Relaxed crystal structures

Bi2O2Se (I4/mmm), relaxed in r2SCAN+D4:
{"group": "I4/mmm", "cell": {"a": 3.88, "c": 12.213}, "sites": [["Bi", "4e", 0, 0, 0.353], ["O", "4d", 0, 0.5, 0.25], ["Se", "2a", 0, 0, 0]]}

BiCuOS (P4/nmm), relaxed in r2SCAN+D4:
{"group": "P4/nmm", "origin": 2, "cell": {"a": 3.846, "c": 8.562}, "sites": [["Bi", "2c", 0.25, 0.25, 0.1484], ["Cu", "2b", 0.75, 0.25, 0.5], ["O", "2a", 0.75, 0.25, 0], ["S", "2c", 0.25, 0.25, 0.6653]]}

Bi6Te2S (P-3m1), relaxed in r2SCAN+D4:
{"group": "P-3m1", "cell": {"a": 4.389, "c": 18.177}, "sites": [["S", "1a", 0, 0, 0], ["Bi", "2d", "1/3", "2/3", 0.0907], ["Te", "2d", "2/3", "1/3", 0.1851], ["Bi", "2c", 0, 0, 0.3352], ["Bi", "2d", "1/3", "2/3", 0.4267]]}

Bi6Te2S (P-3m1), relaxed in r2SCAN+rVV10:
{"group": "P-3m1", "cell": {"a": 4.384, "c": 18.034}, "sites": [["S", "1a", 0, 0, 0], ["Bi", "2d", "1/3", "2/3", 0.091], ["Te", "2d", "2/3", "1/3", 0.1865], ["Bi", "2c", 0, 0, 0.3349], ["Bi", "2d", "1/3", "2/3", 0.4275]]}

BiOSe (I4/mmm), relaxed in r2SCAN+D4:
{"group": "I4/mmm", "cell": {"a": 3.981, "c": 15.462}, "sites": [["Bi", "4e", 0, 0, 0.331], ["O", "4d", 0, 0.5, 0.25], ["Se", "4e", 0, 0, 0.0757]]}

Bi2Se2S (Pnma), relaxed in r2SCAN+D4:
{"group": "Pnma", "cell": {"a": 11.991, "b": 4.073, "c": 11.4}, "sites": [["Bi", "4c", 0.5159, 0.25, 0.1765], ["Bi", "4c", 0.65, 0.75, 0.471], ["Se", "4c", 0.6243, 0.75, 0.0552], ["Se", "4c", 0.7139, 0.25, 0.3092], ["S", "4c", 0.455, 0.75, 0.3725]]}

Bi2SeS2 (Pnma), relaxed in r2SCAN+D4:
{"group": "Pnma", "cell": {"a": 11.54, "b": 4.042, "c": 11.277}, "sites": [["Bi", "4c", 0.518, 0.25, 0.1684], ["Bi", "4c", 0.6617, 0.75, 0.4576], ["S", "4c", 0.6223, 0.75, 0.0538], ["S", "4c", 0.7136, 0.25, 0.3025], ["Se", "4c", 0.4432, 0.75, 0.3666]]}

Bi3SbS6 (Pmc21), relaxed in r2SCAN+D4:
{"group": "Pmc2_1", "cell": {"a": 3.947, "b": 11.112, "c": 11.507}, "sites": [["Sb", "2a", 0, 0.9296, 0.527], ["Bi", "2b", 0.5, 0.2197, 0.6558], ["Bi", "2b", 0.5, 0.5771, 0.4756], ["Bi", "2a", 0, 0.2783, 0.3414], ["S", "2b", 0.5, 0.8123, 0.6193], ["S", "2a", 0, 0.0553, 0.7094], ["S", "2b", 0.5, 0.1204, 0.4515], ["S", "2a", 0, 0.6965, 0.3746], ["S", "2b", 0.5, 0.4398, 0.2849], ["S", "2a", 0, 0.3773, 0.5466]]}
